Relaxed point defects in Pt6Sn5 (C2/c)

Each is one defect in a periodic cell, named by the atoms that it adds and removes. Nearby atoms may have rearranged, and its site needn't be the most stable one. Unless it was free, the lattice is the bulk crystal's, which may come from another functional.

One interstitial H atom (HPt36Sn30), relaxed in r2SCAN with the lattice free:
67
Lattice="2.0272 0.0226 -9.9574 5.8389 11.1547 -0.0035 23.435 22.2673 0.0537" pbc="T T T"
Sn 6.557 6.295 -9.589
Sn 12.431 10.002 -9.599
Sn 24.149 24.896 -9.59
Pt 5.345 3.643 -9.01
Pt 17.07 18.504 -8.937
Pt 22.924 22.163 -8.949
Sn 9.948 12.423 -8.52
Sn 15.873 16.116 -8.443
Sn 21.731 19.802 -8.446
Pt 20.317 22.411 -8.056
Pt 8.609 7.527 -8.029
Pt 26.183 26.077 -8.017
Sn 7.327 9.781 -7.498
Sn 13.205 13.51 -7.518
Pt 13.286 16.135 -7.471
Pt 19.22 19.856 -7.454
Sn 19.113 17.215 -7.445
Pt 24.974 23.542 -7.442
Pt 11.89 11.244 -7.053
Pt 6.043 7.483 -6.987
Pt 23.673 26.099 -6.91
Sn 4.766 4.864 -6.507
Sn 16.454 19.807 -6.514
Sn 22.333 23.491 -6.487
Pt 9.362 10.957 -5.971
Pt 15.24 14.647 -5.966
Pt 26.969 29.434 -5.796
Sn 19.696 21.464 -5.378
Sn 13.905 17.514 -5.321
Sn 25.613 24.882 -5.272
Pt 12.738 14.959 -4.96
Pt 18.549 18.885 -4.923
Pt 24.443 22.311 -4.94
Sn 11.264 12.302 -4.63
Sn 17.085 16.057 -4.606
H 20.206 19.143 -4.589
Sn 28.873 30.907 -4.587
Pt 4.311 3.635 -4.143
Pt 16.009 18.594 -4.117
Pt 21.861 22.327 -4.102
Sn 8.971 9.875 -3.528
Sn 14.847 13.605 -3.508
Sn 26.669 28.274 -3.354
Pt 7.71 7.422 -2.856
Pt 19.422 22.266 -2.802
Pt 25.285 25.9 -2.783
Pt 18.187 17.33 -2.595
Pt 6.323 9.916 -2.522
Pt 12.234 13.618 -2.53
Sn 12.282 16.252 -2.485
Sn 23.893 23.661 -2.474
Sn 18.094 19.975 -2.421
Pt 10.914 11.092 -2.071
Pt 22.626 25.996 -2.063
Pt 5.097 7.361 -2.019
Sn 9.633 13.566 -1.457
Sn 15.503 17.335 -1.457
Sn 21.342 20.995 -1.422
Pt 8.387 11.19 -0.937
Pt 14.27 14.953 -0.889
Pt 25.973 29.764 -0.875
Sn 7.269 8.63 -0.379
Sn 19.012 23.533 -0.371
Sn 24.794 27.207 -0.363
Pt 11.684 14.898 -0.047
Pt 17.538 18.572 -0.047
Pt 23.404 22.351 -0.02
